Relaxed structures from a DFT study of Ir on Mo's site in free-standing monolayer 2H-MoSe2

They can include metastable forms and reference structures, such as a clean host or a free molecule. Learned potentials proposed many of the starting structures, and made any amorphous part.

A slab (IrMo35Se72, charge -1), relaxed in rev-vdW-DF2:
108
Lattice="19.8217 0 0 -9.9108 17.1661 0 0 0 19" pbc="T T F"
Se 3.275 1.891 7.839
Se 6.59 1.897 7.832
Se 9.898 1.902 7.828
Se 13.195 1.905 7.83
Se 16.477 1.946 7.818
Se -0.07 1.993 7.841
Se -1.668 4.833 7.793
Se 1.64 4.788 7.822
Se 4.938 4.759 7.832
Se 8.246 4.761 7.831
Se 11.553 4.766 7.83
Se 14.854 4.787 7.831
Se -3.305 7.649 7.824
Se 0.002 7.648 7.831
Se 3.301 7.636 7.827
Se 6.597 7.621 7.829
Se 9.904 7.623 7.83
Se 13.213 7.629 7.827
Se -4.939 10.48 7.824
Se -1.64 10.497 7.825
Se 1.661 10.5 7.826
Se 4.96 10.496 7.828
Se 8.247 10.475 7.83
Se 11.573 10.471 7.832
Se -6.559 13.305 7.794
Se -3.286 13.343 7.831
Se 9.924 13.296 7.819
Se 0.013 13.354 7.826
Se 3.324 13.363 7.838
Se 6.624 13.368 7.805
Se -8.22 16.109 7.842
Se -4.944 16.192 7.822
Se -1.647 16.207 7.827
Se 1.659 16.213 7.827
Se 4.978 16.218 7.805
Se 8.439 16.316 7.991
Mo 16.454 0.068 9.498
Ir 0.326 0.189 9.499
Mo 4.935 2.849 9.501
Mo 1.623 2.904 9.5
Mo 8.244 2.852 9.501
Mo 11.545 2.858 9.5
Mo 14.835 2.876 9.499
Mo 18.044 2.99 9.499
Mo -0.013 5.74 9.5
Mo 3.292 5.731 9.501
Mo 6.592 5.713 9.501
Mo 9.9 5.716 9.501
Mo 13.203 5.729 9.5
Mo -3.3 5.754 9.5
Mo -4.953 8.585 9.5
Mo -1.652 8.598 9.5
Mo 1.656 8.596 9.5
Mo 4.952 8.586 9.5
Mo 8.247 8.569 9.5
Mo 11.563 8.57 9.5
Mo -6.577 11.432 9.5
Mo -3.291 11.436 9.501
Mo 0.01 11.45 9.5
Mo 3.311 11.447 9.5
Mo 9.908 11.41 9.5
Mo 6.601 11.461 9.499
Mo 11.611 14.132 9.5
Mo 8.286 14.216 9.498
Mo -4.946 14.285 9.501
Mo -1.638 14.302 9.5
Mo 1.658 14.31 9.499
Mo 4.99 14.325 9.498
Mo -6.584 17.119 9.5
Mo -3.302 17.152 9.501
Mo 0.001 17.162 9.5
Mo 3.315 17.152 9.499
Se 8.438 16.316 11.006
Se 3.275 1.891 11.162
Se 6.59 1.897 11.17
Se 9.899 1.902 11.172
Se 13.196 1.904 11.168
Se 16.477 1.945 11.179
Se -0.071 1.993 11.157
Se -1.668 4.833 11.206
Se 1.639 4.788 11.178
Se 4.938 4.759 11.17
Se 8.246 4.761 11.171
Se 11.554 4.765 11.17
Se 14.855 4.786 11.168
Se -3.305 7.648 11.177
Se 0.002 7.648 11.17
Se 3.301 7.637 11.173
Se 6.597 7.621 11.172
Se 9.904 7.623 11.171
Se 13.213 7.628 11.173
Se -4.94 10.48 11.177
Se -1.639 10.497 11.176
Se 1.661 10.501 11.174
Se 4.96 10.497 11.172
Se 8.247 10.476 11.169
Se 11.572 10.471 11.169
Se -6.56 13.305 11.207
Se -3.286 13.343 11.17
Se 9.923 13.297 11.18
Se 0.014 13.354 11.174
Se 3.325 13.364 11.161
Se 6.624 13.368 11.192
Se -8.221 16.109 11.157
Se -4.944 16.192 11.179
Se -1.646 16.207 11.174
Se 1.66 16.213 11.171
Se 4.978 16.218 11.192

A slab (IrMo35Se72, charge -2, net moment 1 μB), relaxed in rev-vdW-DF2:
108
Lattice="19.8217 0 0 -9.9108 17.1661 0 0 0 19" pbc="T T F"
Se 8.085 16.135 7.603
Se 13.191 1.909 7.821
Se 16.506 1.962 7.806
Se -1.643 4.802 7.849
Se 11.554 4.772 7.839
Se 14.864 4.787 7.84
Se -3.299 7.64 7.842
Se 6.596 7.619 7.848
Se 9.907 7.63 7.839
Se 13.214 7.636 7.837
Se -4.94 10.49 7.845
Se -1.646 10.487 7.846
Se 1.645 10.48 7.84
Se 4.943 10.479 7.825
Se 8.258 10.489 7.822
Se 11.574 10.496 7.839
Se -0.005 13.342 7.841
Se 3.279 13.337 7.809
Se 6.574 13.323 7.763
Se 9.961 13.364 7.822
Se 1.632 16.204 7.824
Se 4.902 16.207 7.763
Se 6.581 1.897 7.892
Se 9.891 1.903 7.85
Se 4.934 4.744 7.89
Se 1.642 4.753 7.893
Se 8.242 4.761 7.86
Se 0.002 7.625 7.867
Se 3.296 7.62 7.86
Se -6.555 13.343 7.864
Se -3.288 13.346 7.868
Se -4.934 16.2 7.899
Se -1.65 16.204 7.863
Se -0.069 1.843 8.045
Se 3.265 1.872 7.981
Se -8.248 16.182 8.007
Mo 16.459 0.024 9.385
Mo 4.943 14.302 9.447
Mo 8.233 14.288 9.383
Mo 8.255 2.855 9.537
Mo 11.551 2.861 9.506
Mo 14.837 2.862 9.492
Mo -3.299 5.747 9.52
Mo 6.599 5.724 9.534
Mo 9.906 5.725 9.514
Mo 13.207 5.731 9.507
Mo -4.953 8.585 9.513
Mo -1.654 8.592 9.524
Mo 1.653 8.592 9.528
Mo 4.951 8.59 9.517
Mo 8.254 8.587 9.505
Mo 11.562 8.587 9.508
Mo -6.583 11.433 9.523
Mo -3.287 11.432 9.527
Mo 0.005 11.44 9.517
Mo 3.299 11.443 9.499
Mo 6.591 11.443 9.485
Mo 9.905 11.446 9.494
Mo -1.632 14.293 9.533
Mo 1.65 14.299 9.5
Mo 0.008 17.156 9.52
Mo 3.281 17.152 9.486
Mo 1.61 2.943 9.634
Mo 4.957 2.857 9.584
Mo 18.056 2.961 9.559
Mo -0.003 5.737 9.557
Mo 3.296 5.739 9.555
Mo -8.195 14.207 9.569
Mo -4.913 14.285 9.565
Mo -6.514 17.073 9.647
Mo -3.271 17.148 9.562
Ir 0.628 0.3 9.827
Se 8.467 16.356 10.84
Se 6.621 13.392 11.116
Se 9.854 13.374 11.149
Se 4.985 16.211 11.117
Se 6.627 1.902 11.229
Se 9.921 1.903 11.191
Se 13.202 1.895 11.165
Se 16.467 1.864 11.156
Se -1.687 4.829 11.244
Se 4.957 4.785 11.225
Se 8.263 4.775 11.196
Se 11.562 4.769 11.178
Se 14.854 4.764 11.172
Se -3.312 7.643 11.193
Se 6.609 7.646 11.188
Se 9.907 7.639 11.178
Se 13.209 7.632 11.18
Se -0.004 7.657 11.206
Se 3.309 7.659 11.207
Se -4.943 10.473 11.195
Se -1.638 10.489 11.199
Se 1.663 10.504 11.19
Se 4.958 10.511 11.175
Se 8.249 10.505 11.164
Se 11.549 10.496 11.176
Se -6.552 13.287 11.24
Se -3.261 13.321 11.216
Se 0.027 13.343 11.192
Se 3.322 13.36 11.156
Se -1.606 16.196 11.214
Se 1.67 16.2 11.18
Se 3.315 1.909 11.265
Se -0.069 2.085 11.343
Se 1.655 4.843 11.269
Se -4.846 16.165 11.282
Se -8.064 16.052 11.397
